Computed properties of Cu2ZnI3Cl (Cm)

Cu2ZnI3Cl was built from Cu2ZnI4 (P-42m; itself a constructed crystal) by replacing 25% of the I by Cl in an ordered pattern.

The geometry is from r2SCAN (our DFT code, 500 eV cutoff) under symmetry constraints. Values from the hybrid HSE06 (VASP) and PBEsol (our DFT code) follow a separate relaxation.

Computing times, on virtual CPUs of a shared AMD EPYC server
Method | k-points | One run
r2SCAN (our DFT code) | 4×4×4 | 56 s on 1 CPU
PBEsol (our DFT code) | 4×4×4 | 48 s on 1 CPU
DD-r2SCANH+SOC (our DFT code) | 3×3×3 | 8.3 min on 4 CPUs
HSE06 (VASP) | 3×3×3 | not given
One run is the wall time to compute the 7-atom cell from scratch, at fixed geometry with those k-points, plus any analysis of its bands, orbitals and charges, which differs between methods. One run of DD-r2SCANH+SOC (our DFT code) leaves out the run for its permittivity. Semilocal runs correct the energies, forces and stresses of HSE06 (VASP) for a coarse k-mesh, and a single run's time leaves them out.

Spin-orbit coupling is left out of the properties listed below, though the crystal holds I. The formation energy's elemental references include the I2 molecule. The HSE06 k-mesh is coarse, which can put its gap about 0.05 eV off.

The crystal is monoclinic (Cm). Its primitive cell in POSCAR format:
Cu2ZnI3Cl
1.0
5.9286 -0.0819 0.0804
-0.0819 5.9286 -0.0804
0.079 -0.079 5.775
Cu Zn Cl I
2 1 1 3
Direct
0.9881 0.4899 0.008
0.5101 0.0119 0.008
0.509 0.491 0.4893
0.7302 0.2698 0.2366
0.2461 0.233 0.7491
0.2494 0.7506 0.2598
0.767 0.7539 0.7491

At 0 K, r2SCAN finds no imaginary vibration at the zone centre. Its r2SCAN energy of mixing from Cu2ZnI4 and Cu2ZnCl4 in the P-42m structure is +17 meV/atom.

Band gap (eV): r2SCAN gives 1.80, HSE06 gives 2.78, PBEsol gives 1.38
Formation energy (eV/atom): r2SCAN gives −0.621, HSE06 gives −0.665, PBEsol gives −0.538
Volume per atom (Å³): r2SCAN gives 28.98, HSE06 gives 29.95, PBEsol gives 27.77
Mean static permittivity: r2SCAN gives 6.7, PBEsol gives 7.2
Bulk modulus (GPa): PBEsol gives 29
Harmonic-mean electron mass (m_e): r2SCAN gives 0.273, HSE06 gives 0.270, PBEsol gives 0.232

In r2SCAN the gap is direct; the valence edge is mainly Cu d and I p. MS-B86bl in the program VASP has no result, as its relaxation didn't settle in 14 steps.